Relaxed point defects in MgB2C2 (Cmce)

Each is one defect in a periodic cell, named by the atoms that it adds and removes. Nearby atoms may have rearranged, and its site needn't be the most stable one. Unless it was free, the lattice is the bulk crystal's, which may come from another functional.

One C vacancy (B48C47Mg24, charge +2), loosely relaxed in r2SCAN:
119
Lattice="-5.4405 -4.7144 7.4135 -5.4405 4.7144 -7.4135 0 -9.4288 -7.4135" pbc="T T T"
B -5.44 -3.873 -13.174
C -5.439 -5.456 -13.131
Mg -5.441 -2.654 -11.194
Mg -5.441 -6.779 -11.029
C -6.798 -1.652 -9.471
C -4.094 -1.65 -9.467
B -5.445 -0.832 -9.474
C -5.445 0.754 -9.455
B -8.166 -5.608 -9.27
B -2.724 -5.609 -9.269
B -6.84 -3.217 -9.303
B -4.05 -3.217 -9.3
B -6.838 -7.926 -9.231
B -4.051 -7.926 -9.234
C -6.797 -6.364 -9.068
C -4.093 -6.363 -9.067
B -5.445 -5.546 -9.067
C -5.445 -3.962 -9.101
Mg -5.441 -2.099 -7.529
Mg -9.226 -9.418 -7.42
Mg -1.656 -9.414 -7.42
Mg -7.091 -4.728 -7.429
Mg -3.795 -4.731 -7.426
Mg -5.44 2.099 -7.351
Mg -5.439 -7.345 -7.337
C -9.527 -7.767 -5.761
C -1.353 -7.771 -5.764
C -5.441 -5.459 -5.706
B -5.441 -3.882 -5.747
C -6.789 -3.059 -5.744
C -4.092 -3.055 -5.749
C -8.159 -10.11 -5.565
C -2.719 -10.113 -5.563
B -8.159 -8.526 -5.562
B -2.723 -8.527 -5.564
B -9.488 -6.207 -5.611
B -1.393 -6.208 -5.608
C -8.163 -5.389 -5.56
C -2.716 -5.387 -5.556
B -8.141 -3.825 -5.563
B -2.741 -3.825 -5.562
B -6.805 -1.503 -5.603
B -4.076 -1.501 -5.606
C -8.147 -0.664 -5.556
C -2.732 -0.662 -5.554
B -6.831 -6.208 -5.515
B -4.051 -6.204 -5.512
B -6.833 3.226 -5.527
B -4.049 3.228 -5.524
C -5.439 -10.181 -5.433
B -5.439 -8.588 -5.369
C -6.79 -7.775 -5.357
C -4.085 -7.77 -5.358
C -5.44 -0.741 -5.426
B -5.44 0.837 -5.376
C -6.791 1.651 -5.37
C -4.087 1.655 -5.366
Mg -5.443 -2.643 -3.765
Mg -7.107 -9.418 -3.7
Mg -3.779 -9.423 -3.703
Mg -9.212 -4.75 -3.684
Mg -1.669 -4.744 -3.683
Mg -7.078 0.019 -3.678
Mg -3.809 0.014 -3.678
Mg -5.443 -6.804 -3.614
C -6.799 -11.078 -2.063
C -4.093 -11.075 -2.065
B -5.446 -10.258 -2.06
C -6.8 -1.648 -2.064
C -4.093 -1.646 -2.061
B -5.446 -0.828 -2.067
C -5.445 -8.674 -2.018
C -5.445 0.754 -2.029
B -6.84 -12.641 -1.892
B -4.05 -12.64 -1.891
C -2.725 -8.745 -1.852
B -6.838 -3.213 -1.892
B -4.051 -3.212 -1.888
B -8.166 -0.891 -1.856
B -2.725 -0.89 -1.853
C -8.165 0.687 -1.857
C -2.725 0.686 -1.855
C -8.165 -8.745 -1.849
B -6.842 -7.931 -1.812
B -4.049 -7.93 -1.818
B -8.167 -5.61 -1.835
B -2.723 -5.609 -1.838
C -8.163 -4.031 -1.844
C -2.727 -4.029 -1.843
B -9.489 -3.215 -1.823
B -1.399 -3.214 -1.818
C -5.445 -3.96 -1.695
C -1.357 -1.65 -1.655
C -9.533 -1.649 -1.657
C -6.8 -6.366 -1.63
C -4.091 -6.364 -1.635
B -5.445 -5.545 -1.639
Mg -5.442 -11.52 -0.102
Mg -5.443 -2.042 -0.12
Mg -5.444 -7.371 0.031
Mg -7.081 -4.701 -0.014
Mg -3.808 -4.702 -0.016
B -5.439 -3.787 1.612
C -6.79 -3.082 1.667
C -4.087 -3.079 1.656
B -6.83 -1.482 1.812
B -4.051 -1.483 1.807
B -7.05 -6.32 1.935
B -3.833 -6.317 1.934
B -8.176 -3.8 1.858
B -2.703 -3.801 1.851
C -5.44 -10.16 1.98
B -5.44 -8.611 2.031
C -6.773 -7.777 2.041
C -4.107 -7.777 2.042
Mg -5.443 -2.63 3.653
Mg -5.441 -6.835 3.845
C -5.445 -3.958 5.726
B -5.444 -5.538 5.756

One C vacancy (B48C47Mg24, charge +1, atomic moments summing to 0.4 μB), loosely relaxed in r2SCAN:
119
Lattice="-5.4405 -4.7144 7.4135 -5.4405 4.7144 -7.4135 0 -9.4288 -7.4135" pbc="T T T"
B -5.438 -3.878 -13.16
C -5.436 -5.458 -13.106
Mg -5.442 -2.638 -11.198
Mg -5.442 -6.785 -11.033
C -6.799 -1.65 -9.474
C -4.096 -1.649 -9.47
B -5.447 -0.83 -9.471
C -5.447 0.756 -9.445
B -8.169 -5.609 -9.267
B -2.725 -5.609 -9.272
B -6.841 -3.216 -9.31
B -4.052 -3.216 -9.305
B -6.84 -7.926 -9.225
B -4.054 -7.926 -9.229
C -6.799 -6.364 -9.062
C -4.095 -6.362 -9.067
B -5.447 -5.545 -9.068
C -5.447 -3.962 -9.104
Mg -5.442 -2.09 -7.524
Mg -9.23 -9.424 -7.408
Mg -1.655 -9.421 -7.408
Mg -7.091 -4.722 -7.428
Mg -3.795 -4.724 -7.427
Mg -5.443 -7.34 -7.334
Mg -5.445 2.1 -7.333
C -9.525 -7.775 -5.755
C -1.351 -7.776 -5.754
B -5.439 -3.877 -5.757
C -6.791 -3.054 -5.756
C -4.087 -3.053 -5.758
C -5.439 -5.456 -5.714
C -8.155 -10.117 -5.563
C -2.718 -10.119 -5.56
B -8.154 -8.532 -5.561
B -2.722 -8.534 -5.559
B -9.488 -6.211 -5.606
B -1.39 -6.211 -5.602
C -8.165 -5.386 -5.562
C -2.713 -5.385 -5.561
B -8.151 -3.815 -5.576
B -2.73 -3.816 -5.576
B -6.816 -1.494 -5.606
B -4.063 -1.494 -5.612
B -6.832 -6.204 -5.52
B -4.047 -6.203 -5.517
C -8.154 -0.659 -5.542
C -2.722 -0.661 -5.545
B -6.827 3.221 -5.518
B -4.046 3.222 -5.513
C -5.436 -10.185 -5.431
B -5.437 -8.593 -5.373
C -6.79 -7.775 -5.361
C -4.084 -7.773 -5.362
C -5.438 -0.739 -5.434
B -5.437 0.839 -5.373
C -6.786 1.653 -5.371
C -4.084 1.655 -5.362
Mg -5.444 -2.631 -3.778
Mg -7.096 -9.429 -3.704
Mg -3.789 -9.435 -3.706
Mg -9.235 -4.727 -3.699
Mg -1.647 -4.723 -3.698
Mg -7.09 0.021 -3.68
Mg -3.797 0.015 -3.682
Mg -5.443 -6.808 -3.626
C -6.8 -11.081 -2.062
C -4.097 -11.079 -2.057
B -5.448 -10.26 -2.057
C -6.803 -1.646 -2.063
C -4.093 -1.644 -2.06
B -5.448 -0.828 -2.059
C -5.447 -8.676 -2.024
C -5.447 0.755 -2.021
B -6.842 -12.643 -1.88
B -4.052 -12.643 -1.878
C -8.168 -8.745 -1.857
C -2.726 -8.746 -1.858
B -8.167 -5.608 -1.855
B -2.726 -5.607 -1.861
C -8.166 -4.029 -1.856
C -2.728 -4.027 -1.857
B -6.839 -3.213 -1.904
B -4.054 -3.212 -1.902
B -6.841 -7.93 -1.822
B -4.051 -7.93 -1.827
B -9.493 -3.215 -1.813
B -1.4 -3.214 -1.812
B -8.17 -0.892 -1.843
B -2.724 -0.891 -1.842
C -8.168 0.686 -1.846
C -2.727 0.685 -1.846
C -6.8 -6.364 -1.658
C -4.094 -6.363 -1.664
B -5.446 -5.544 -1.665
C -5.447 -3.961 -1.721
C -1.358 -1.65 -1.631
C -9.537 -1.65 -1.631
Mg -5.442 -11.52 -0.089
Mg -5.441 -2.074 -0.113
Mg -5.441 -7.348 0.046
Mg -7.085 -4.713 -0.015
Mg -3.797 -4.715 -0.014
B -5.435 -3.837 1.623
C -6.786 -3.092 1.666
C -4.084 -3.091 1.659
B -6.825 -1.495 1.812
B -4.05 -1.497 1.808
B -8.171 -3.807 1.859
B -2.702 -3.807 1.852
C -5.439 -10.173 1.992
B -5.438 -8.606 2.023
C -6.764 -7.771 2.015
C -4.114 -7.769 2.013
B -6.99 -6.286 1.961
B -3.895 -6.279 1.962
Mg -5.444 -2.664 3.646
Mg -5.439 -6.792 3.832
C -5.448 -3.959 5.744
B -5.447 -5.541 5.782

One Mg vacancy (B48C48Mg23, charge -2), loosely relaxed in r2SCAN:
119
Lattice="-5.4405 -4.7144 7.4135 -5.4405 4.7144 -7.4135 0 -9.4288 -7.4135" pbc="T T T"
B -5.434 -3.884 -13.192
C -5.433 -5.468 -13.143
Mg -5.439 -2.599 -11.222
Mg -5.437 -6.795 -11.034
C -6.806 -1.652 -9.595
C -4.078 -1.653 -9.594
B -6.822 -3.196 -9.363
B -4.066 -3.197 -9.359
B -5.441 -0.872 -9.45
C -5.444 0.731 -9.4
B -6.833 -7.923 -9.214
B -4.049 -7.925 -9.218
B -8.155 -5.595 -9.249
B -2.729 -5.594 -9.249
C -5.445 -3.968 -9.214
C -6.794 -6.358 -9.068
C -4.089 -6.36 -9.069
B -5.441 -5.528 -9.108
Mg -7.017 -4.543 -7.419
Mg -3.861 -4.548 -7.418
Mg -5.438 -7.28 -7.341
Mg -5.438 2.034 -7.328
C -9.52 -7.782 -5.802
C -1.348 -7.783 -5.797
C -5.433 -5.459 -5.729
B -5.436 -3.858 -5.711
C -8.155 -10.118 -5.565
C -2.712 -10.12 -5.567
B -8.153 -8.539 -5.584
B -2.715 -8.539 -5.581
B -9.478 -6.211 -5.648
B -6.828 -6.207 -5.555
B -4.041 -6.208 -5.551
B -1.391 -6.21 -5.644
C -8.152 -5.401 -5.593
C -2.716 -5.401 -5.592
C -6.786 -3.07 -5.644
C -4.083 -3.07 -5.647
B -6.793 -1.513 -5.569
B -4.075 -1.513 -5.577
C -8.143 -0.694 -5.559
C -2.725 -0.694 -5.558
B -8.138 -3.82 -5.524
B -2.731 -3.82 -5.53
B -6.824 3.207 -5.532
B -4.043 3.207 -5.528
C -5.434 -10.185 -5.403
B -5.433 -8.598 -5.385
C -6.786 -7.782 -5.386
C -4.08 -7.782 -5.381
C -6.786 1.646 -5.355
C -4.08 1.647 -5.352
C -5.433 -0.749 -5.262
B -5.434 0.818 -5.324
Mg -5.438 -2.611 -3.773
Mg -7.104 -9.419 -3.705
Mg -3.774 -9.425 -3.708
Mg -9.231 -4.74 -3.719
Mg -1.645 -4.735 -3.717
Mg -7.062 -0.019 -3.701
Mg -3.812 -0.024 -3.702
Mg -5.437 -6.791 -3.647
C -6.8 -11.074 -2.05
C -4.088 -11.073 -2.049
B -5.443 -10.261 -2.049
C -5.443 -8.681 -2.011
C -6.795 -1.65 -2.005
C -4.091 -1.649 -2
B -5.443 -0.832 -1.999
C -5.443 0.75 -1.976
B -6.835 -12.642 -1.901
B -4.048 -12.643 -1.898
C -8.167 -8.732 -1.861
C -2.719 -8.735 -1.862
B -8.176 -5.621 -1.889
B -2.709 -5.622 -1.891
B -6.835 -3.219 -1.87
B -4.048 -3.219 -1.866
C -8.163 0.687 -1.852
C -2.72 0.685 -1.853
B -6.834 -7.931 -1.818
B -4.05 -7.931 -1.824
C -8.163 -4.033 -1.85
C -2.722 -4.034 -1.85
B -9.493 -3.23 -1.812
B -1.393 -3.227 -1.808
B -8.161 -0.893 -1.844
B -2.723 -0.894 -1.84
C -6.797 -6.368 -1.663
C -4.089 -6.368 -1.666
B -5.443 -5.552 -1.66
C -5.443 -3.971 -1.681
C -9.531 -1.655 -1.662
C -1.353 -1.654 -1.657
Mg -5.438 -11.52 -0.101
Mg -5.437 -2.122 -0.067
Mg -7.126 -4.745 -0.004
Mg -3.751 -4.748 -0.003
Mg -9.236 -0.011 -0.007
Mg -1.64 -0.008 -0.008
Mg -5.44 -7.336 0.08
C -5.434 -5.473 1.697
B -5.433 -3.894 1.665
C -6.786 -3.074 1.671
C -4.081 -3.072 1.666
B -6.827 -1.506 1.823
B -4.041 -1.505 1.817
C -5.434 -10.182 1.946
B -6.834 -6.221 1.896
B -4.035 -6.22 1.899
B -8.156 -3.835 1.865
B -2.712 -3.835 1.863
B -5.434 -8.6 2.026
C -6.786 -7.788 2.056
C -4.082 -7.786 2.059
Mg -5.438 -2.621 3.625
Mg -5.437 -6.839 3.787
B -5.441 -5.554 5.742
C -5.443 -3.967 5.696

One B vacancy (B47C48Mg24, charge -3), loosely relaxed in r2SCAN:
119
Lattice="-5.4405 -4.7144 7.4135 -5.4405 4.7144 -7.4135 0 -9.4288 -7.4135" pbc="T T T"
B -5.435 -3.876 -13.205
C -5.435 -5.445 -13.097
Mg -5.443 -2.588 -11.239
Mg -5.439 -6.804 -11.043
C -6.799 -1.656 -9.503
C -4.093 -1.655 -9.502
B -5.446 -0.837 -9.457
B -6.841 -3.219 -9.35
B -4.053 -7.937 -9.25
B -8.167 -5.608 -9.278
B -2.723 -5.607 -9.282
B -4.05 -3.218 -9.349
C -5.445 0.732 -9.306
B -6.837 -7.937 -9.245
C -5.446 -3.973 -9.167
C -6.8 -6.368 -9.083
C -4.091 -6.368 -9.088
B -5.445 -5.544 -9.088
Mg -5.443 -2.1 -7.559
Mg -7.154 -4.655 -7.402
Mg -3.728 -4.659 -7.402
Mg -5.442 -7.284 -7.345
Mg -5.438 2.086 -7.324
C -9.503 -7.792 -5.856
C -4.106 -3.01 -5.855
C -1.366 -7.792 -5.842
B -5.435 -3.838 -5.833
C -6.765 -3.01 -5.847
C -5.434 -5.428 -5.741
B -6.808 -1.444 -5.676
B -4.065 -1.443 -5.685
C -2.751 -0.621 -5.655
C -8.148 -10.102 -5.562
C -2.725 -10.103 -5.569
B -8.141 -8.531 -5.607
B -2.728 -8.531 -5.598
B -9.479 -6.226 -5.611
B -1.39 -6.224 -5.607
C -8.121 -0.621 -5.648
B -6.832 -6.171 -5.546
B -4.036 -6.169 -5.54
C -8.16 -5.362 -5.541
C -2.709 -5.36 -5.547
B -2.756 -3.724 -5.458
C -5.436 -0.703 -5.458
B -6.829 3.244 -5.513
B -4.043 3.244 -5.508
C -5.436 -10.153 -5.43
B -5.435 -8.57 -5.403
C -6.786 -7.754 -5.411
C -4.082 -7.752 -5.394
B -8.115 -3.727 -5.448
B -5.435 0.868 -5.371
C -6.785 1.684 -5.366
C -4.086 1.686 -5.367
C -9.294 -2.896 -4.94
C -1.58 -2.895 -4.943
Mg -9.366 -4.661 -3.77
Mg -1.52 -4.657 -3.766
Mg -5.443 -2.627 -3.834
Mg -7.116 -0.007 -3.751
Mg -3.758 -0.012 -3.756
Mg -7.077 -9.405 -3.719
Mg -3.806 -9.407 -3.72
Mg -5.438 -6.794 -3.648
C -6.799 -11.089 -2.073
C -4.093 -11.087 -2.069
B -5.446 -10.265 -2.068
C -6.799 -1.659 -2.083
C -4.091 -1.659 -2.078
B -5.445 -0.841 -2.071
C -5.446 -8.695 -2.044
C -5.445 0.743 -2.022
B -6.834 -12.652 -1.92
B -4.055 -12.652 -1.917
C -8.157 -8.746 -1.868
C -2.735 -8.747 -1.867
B -8.159 -5.61 -1.927
B -2.731 -5.61 -1.926
C -8.166 -4.041 -1.852
B -6.842 -3.236 -1.913
B -4.047 -3.235 -1.907
B -8.167 -0.906 -1.868
B -2.721 -0.907 -1.864
C -8.167 0.677 -1.883
C -2.723 0.676 -1.884
B -6.813 -7.921 -1.823
B -4.078 -7.921 -1.825
C -6.799 -6.367 -1.773
C -4.091 -6.366 -1.774
C -2.724 -4.041 -1.844
B -9.488 -3.236 -1.765
B -1.402 -3.236 -1.758
B -5.445 -5.577 -1.713
C -5.445 -3.978 -1.734
C -9.529 -1.659 -1.611
C -1.36 -1.66 -1.605
Mg -5.436 -11.539 -0.087
Mg -5.442 -2.148 -0.107
Mg -7.032 -4.862 -0.03
Mg -3.848 -4.867 -0.024
Mg -9.217 -0.013 -0.018
Mg -1.662 -0.008 -0.019
Mg -5.437 -8.34 1.319
C -6.788 -3.045 1.622
C -4.085 -3.045 1.624
B -5.437 -3.891 1.661
C -5.436 -5.445 1.812
B -8.17 -3.781 1.781
B -2.704 -3.781 1.786
B -6.818 -1.489 1.796
B -4.055 -1.489 1.791
B -6.886 -6.16 2.003
B -3.988 -6.16 2.009
C -5.434 -10.294 2.096
Mg -5.441 -2.632 3.594
Mg -5.44 -6.903 3.786
C -5.445 -3.976 5.682
B -5.445 -5.561 5.76

One B vacancy (B47C48Mg24, charge -2, atomic moments summing to 0.7 μB), relaxed in r2SCAN:
119
Lattice="-5.4405 -4.7144 7.4135 -5.4405 4.7144 -7.4135 0 -9.4288 -7.4135" pbc="T T T"
B -5.435 -3.863 -13.189
C -5.441 -5.44 -13.113
Mg -5.438 -2.591 -11.239
Mg -5.442 -6.806 -11.039
C -6.795 -1.654 -9.52
C -4.084 -1.655 -9.523
B -5.439 -0.84 -9.48
B -6.834 -3.22 -9.354
B -8.162 -5.605 -9.273
B -2.718 -5.605 -9.269
B -4.046 -3.22 -9.348
C -5.439 0.732 -9.35
B -6.828 -7.936 -9.236
B -4.05 -7.937 -9.245
C -5.441 -3.973 -9.16
C -6.794 -6.368 -9.077
C -4.083 -6.368 -9.079
B -5.438 -5.549 -9.084
Mg -5.45 -2.091 -7.558
Mg -7.11 -4.677 -7.427
Mg -3.743 -4.662 -7.402
Mg -5.428 -7.304 -7.339
Mg -5.435 2.094 -7.33
C -4.116 -3.008 -5.853
C -9.503 -7.791 -5.798
C -1.354 -7.769 -5.798
B -5.438 -3.839 -5.821
C -6.775 -3.024 -5.824
B -9.458 -6.21 -5.662
C -5.428 -5.428 -5.729
B -6.827 -1.459 -5.653
B -4.085 -1.441 -5.684
C -2.769 -0.626 -5.652
C -8.152 -10.106 -5.553
C -2.722 -10.098 -5.568
B -8.142 -8.535 -5.574
B -2.72 -8.519 -5.575
B -1.394 -6.175 -5.636
C -8.14 -5.38 -5.588
C -8.151 -0.65 -5.597
B -6.815 -6.183 -5.543
B -4.037 -6.172 -5.525
C -2.717 -5.352 -5.546
B -8.12 -3.773 -5.513
B -2.765 -3.72 -5.473
C -5.457 -0.701 -5.463
B -6.833 3.241 -5.516
B -4.053 3.244 -5.508
C -5.436 -10.153 -5.418
B -5.432 -8.57 -5.382
C -6.784 -7.76 -5.386
C -4.076 -7.752 -5.374
B -5.45 0.87 -5.373
C -6.802 1.678 -5.362
C -4.095 1.684 -5.363
C -9.312 -2.949 -5.058
C -1.579 -2.908 -4.973
Mg -9.298 -4.672 -3.763
Mg -5.43 -2.628 -3.821
Mg -7.075 -9.41 -3.701
Mg -3.797 -9.411 -3.708
Mg -1.578 -4.634 -3.748
Mg -7.109 0 -3.731
Mg -3.76 -0.008 -3.747
Mg -5.435 -6.798 -3.626
C -6.796 -11.088 -2.064
C -4.084 -11.089 -2.065
B -5.439 -10.269 -2.054
C -6.795 -1.659 -2.078
C -4.083 -1.66 -2.076
B -5.438 -0.845 -2.068
C -5.44 -8.7 -2
C -5.44 0.74 -2.02
B -6.829 -12.653 -1.913
B -4.049 -12.654 -1.909
C -8.152 -8.742 -1.851
C -2.727 -8.743 -1.86
B -8.151 -5.608 -1.926
B -2.728 -5.607 -1.917
C -8.16 -4.036 -1.864
B -6.832 -3.233 -1.909
B -4.045 -3.233 -1.895
B -8.161 -0.902 -1.862
B -2.718 -0.903 -1.862
C -8.159 0.68 -1.867
C -2.719 0.679 -1.878
B -6.808 -7.922 -1.799
B -4.071 -7.923 -1.803
C -2.718 -4.036 -1.834
B -9.485 -3.233 -1.783
B -1.394 -3.232 -1.764
C -6.797 -6.367 -1.745
C -4.082 -6.367 -1.746
B -5.439 -5.58 -1.689
C -5.44 -3.981 -1.716
C -9.522 -1.66 -1.623
C -1.357 -1.659 -1.611
Mg -5.434 -11.55 -0.109
Mg -5.446 -2.141 -0.101
Mg -7.045 -4.842 -0.026
Mg -3.839 -4.841 -0.02
Mg -9.215 -0.011 -0.009
Mg -1.657 -0.005 -0.014
Mg -5.512 -8.258 1.089
C -6.797 -3.044 1.63
C -4.091 -3.048 1.636
B -5.447 -3.884 1.669
C -5.458 -5.446 1.802
B -8.179 -3.784 1.788
B -2.726 -3.797 1.817
B -6.82 -1.487 1.805
B -4.055 -1.484 1.796
C -5.404 -10.27 1.921
B -6.904 -6.162 1.993
B -4.048 -6.179 1.977
Mg -5.439 -2.627 3.605
Mg -5.459 -6.924 3.772
C -5.44 -3.979 5.696
B -5.439 -5.565 5.756

One interstitial C atom (B48C49Mg24, charge +2), loosely relaxed in r2SCAN:
121
Lattice="-5.4405 -4.7144 7.4135 -5.4405 4.7144 -7.4135 0 -9.4288 -7.4135" pbc="T T T"
B -5.433 -3.861 -13.171
C -5.434 -5.44 -13.096
Mg -5.444 -2.641 -11.215
Mg -5.44 -6.781 -11.034
C -6.802 -1.662 -9.507
C -4.095 -1.66 -9.505
B -5.448 -0.847 -9.492
C -5.448 0.733 -9.413
B -8.168 -5.62 -9.285
B -2.728 -5.62 -9.294
B -6.839 -3.228 -9.336
B -4.056 -3.229 -9.333
B -6.839 -7.936 -9.239
B -4.055 -7.937 -9.241
C -6.802 -6.373 -9.071
C -4.094 -6.372 -9.075
B -5.448 -5.557 -9.075
C -5.449 -3.975 -9.121
Mg -5.445 -2.091 -7.54
Mg -9.222 -9.421 -7.411
Mg -1.66 -9.417 -7.413
Mg -5.445 -7.348 -7.357
Mg -7.104 -4.713 -7.447
Mg -3.78 -4.722 -7.447
Mg -5.443 2.101 -7.316
C -9.52 -7.757 -5.769
C -1.347 -7.756 -5.769
B -5.433 -3.863 -5.791
C -6.79 -3.045 -5.78
C -4.075 -3.045 -5.785
C -5.433 -5.442 -5.73
C -8.156 -10.097 -5.578
C -2.712 -10.098 -5.575
B -8.154 -8.516 -5.575
B -2.714 -8.516 -5.572
B -9.483 -6.194 -5.624
B -1.383 -6.194 -5.619
C -8.154 -5.381 -5.582
C -2.713 -5.382 -5.581
B -8.147 -3.809 -5.573
B -2.716 -3.811 -5.584
B -6.812 -1.483 -5.623
B -4.055 -1.484 -5.627
C -8.151 -0.663 -5.581
C -2.715 -0.661 -5.576
C -5.433 -10.168 -5.493
B -6.822 -6.194 -5.543
B -4.046 -6.196 -5.543
B -6.826 3.242 -5.511
B -4.043 3.241 -5.509
B -5.434 -8.573 -5.387
C -6.788 -7.764 -5.382
C -4.079 -7.764 -5.384
C -5.433 -0.725 -5.444
B -5.434 0.852 -5.365
C -6.791 1.666 -5.363
C -4.077 1.668 -5.357
Mg -5.447 -2.631 -3.81
Mg -3.774 -9.451 -3.729
Mg -7.105 -9.443 -3.728
Mg -5.441 -6.818 -3.665
Mg -9.221 -4.737 -3.724
Mg -1.66 -4.733 -3.72
Mg -7.094 0.027 -3.698
Mg -3.792 0.02 -3.697
C -6.804 -11.095 -2.087
C -4.094 -11.094 -2.08
B -5.448 -10.281 -2.085
C -5.449 -8.698 -2.058
C -6.806 -1.654 -2.097
C -4.09 -1.654 -2.097
B -5.447 -0.837 -2.098
C -5.448 0.743 -2.037
B -6.842 -12.655 -1.873
B -4.055 -12.656 -1.871
C -8.17 -8.752 -1.888
C -2.726 -8.754 -1.885
B -6.843 -7.94 -1.872
B -4.051 -7.943 -1.874
B -8.167 -5.623 -1.905
B -2.728 -5.624 -1.91
C -8.168 -4.036 -1.893
C -2.726 -4.035 -1.894
B -6.836 -3.22 -1.943
B -4.055 -3.222 -1.945
B -8.169 -0.899 -1.853
C -8.168 0.678 -1.857
C -2.728 0.678 -1.852
C -5.447 -3.971 -1.763
B -9.49 -3.232 -1.789
B -1.404 -3.23 -1.787
B -2.725 -0.899 -1.848
C -6.801 -6.373 -1.721
C -4.095 -6.374 -1.722
B -5.446 -5.556 -1.733
C -9.53 -1.662 -1.602
C -1.365 -1.662 -1.599
Mg -5.437 -2.059 -0.169
Mg -5.441 -11.523 -0.106
Mg -7.133 -4.714 -0.103
Mg -3.75 -4.72 -0.105
Mg -5.446 -7.401 -0.045
C -5.43 -5.46 1.25
B -5.433 -3.79 1.621
C -6.804 -3.04 1.605
C -4.061 -3.041 1.594
B -8.163 -3.794 1.832
B -2.703 -3.796 1.817
B -6.827 -1.469 1.754
B -4.041 -1.471 1.752
C -5.433 -10.142 1.975
B -5.432 -8.574 2.042
C -6.782 -7.759 2.037
B -6.889 -6.221 1.957
B -3.973 -6.223 1.965
C -4.081 -7.759 2.058
C -5.433 -5.287 2.591
Mg -5.447 -2.732 3.679
Mg -5.442 -6.888 3.991
B -5.448 -5.552 5.827
C -5.449 -3.971 5.784

One interstitial C atom (B48C49Mg24, charge -2), loosely relaxed in r2SCAN:
121
Lattice="-5.4405 -4.7144 7.4135 -5.4405 4.7144 -7.4135 0 -9.4288 -7.4135" pbc="T T T"
B -5.441 -3.869 -13.151
C -5.438 -5.443 -13.093
Mg -5.438 -2.6 -11.221
Mg -5.438 -6.816 -11.044
C -6.795 -1.654 -9.503
C -4.095 -1.653 -9.496
B -5.445 -0.834 -9.477
C -5.444 0.745 -9.384
B -8.164 -5.616 -9.287
B -2.721 -5.617 -9.287
B -6.837 -3.221 -9.346
B -4.05 -3.221 -9.34
B -6.832 -7.934 -9.227
B -4.05 -7.934 -9.233
C -5.443 -3.966 -9.153
C -6.794 -6.366 -9.083
C -4.091 -6.366 -9.088
B -5.443 -5.545 -9.096
Mg -5.437 -2.071 -7.507
Mg -9.228 -9.432 -7.391
Mg -1.652 -9.43 -7.394
Mg -7.097 -4.692 -7.439
Mg -3.783 -4.691 -7.435
Mg -5.439 -7.319 -7.345
Mg -5.438 2.084 -7.299
C -9.528 -7.77 -5.754
C -1.351 -7.768 -5.75
C -5.439 -5.447 -5.774
B -5.439 -3.853 -5.796
C -6.797 -3.037 -5.796
C -4.08 -3.037 -5.802
C -8.161 -10.103 -5.554
C -2.719 -10.103 -5.561
B -8.158 -8.526 -5.557
B -2.721 -8.525 -5.558
B -9.487 -6.2 -5.622
B -6.835 -6.193 -5.563
B -4.043 -6.195 -5.558
B -1.393 -6.198 -5.614
C -8.167 -5.38 -5.601
C -2.715 -5.376 -5.591
B -8.182 -3.781 -5.599
B -2.692 -3.779 -5.598
B -6.851 -1.461 -5.631
B -4.024 -1.46 -5.639
C -8.16 -0.639 -5.561
C -2.714 -0.642 -5.567
B -6.83 3.237 -5.503
B -4.051 3.236 -5.499
C -5.44 -10.163 -5.423
B -5.441 -8.593 -5.403
C -6.793 -7.762 -5.393
C -4.086 -7.763 -5.392
C -5.437 -0.721 -5.449
B -5.439 0.849 -5.363
C -6.786 1.673 -5.355
C -4.089 1.673 -5.356
Mg -5.436 -2.602 -3.839
Mg -7.05 -9.481 -3.736
Mg -3.834 -9.483 -3.739
Mg -5.443 -6.82 -3.694
Mg -9.223 -4.692 -3.746
Mg -1.659 -4.687 -3.743
Mg -7.116 0.008 -3.722
Mg -3.758 0.003 -3.726
C -6.793 -11.1 -2.051
B -5.443 -10.289 -2.069
C -5.443 -8.701 -2.052
C -6.799 -1.65 -2.08
C -4.087 -1.651 -2.07
B -5.442 -0.836 -2.066
C -4.092 -11.098 -2.05
B -6.831 -3.223 -1.958
C -5.442 0.747 -2.009
B -6.834 -12.654 -1.857
B -4.049 -12.653 -1.854
C -8.163 -8.756 -1.895
C -2.725 -8.755 -1.901
B -6.834 -7.938 -1.879
B -4.054 -7.936 -1.886
B -8.158 -5.616 -1.92
B -2.732 -5.617 -1.923
C -8.16 -4.039 -1.894
C -2.728 -4.039 -1.889
B -4.058 -3.223 -1.949
C -6.793 -6.372 -1.774
C -4.097 -6.37 -1.78
B -5.445 -5.549 -1.778
C -5.445 -3.976 -1.839
B -9.484 -3.228 -1.789
B -1.404 -3.229 -1.782
B -8.161 -0.9 -1.834
B -2.723 -0.901 -1.833
C -8.161 0.677 -1.835
C -2.722 0.675 -1.84
C -9.526 -1.662 -1.594
C -1.357 -1.664 -1.59
Mg -5.442 -11.522 -0.079
Mg -5.44 -2.146 -0.102
Mg -5.439 -7.34 0.03
Mg -7.124 -4.735 -0.04
Mg -3.755 -4.738 -0.037
C -5.438 -5.487 1.1
B -5.438 -3.929 1.635
C -6.811 -3.041 1.566
C -4.067 -3.039 1.569
B -8.168 -3.789 1.82
B -2.71 -3.787 1.823
B -6.829 -1.505 1.788
B -4.051 -1.503 1.783
C -5.438 -10.169 1.981
B -5.437 -8.577 2.046
B -6.753 -6.125 1.971
B -4.12 -6.125 1.977
C -6.776 -7.754 2.061
C -4.098 -7.756 2.067
C -5.435 -5.274 2.608
Mg -5.441 -2.915 3.587
Mg -5.441 -6.874 3.895
B -5.442 -5.557 5.822
C -5.442 -3.971 5.794
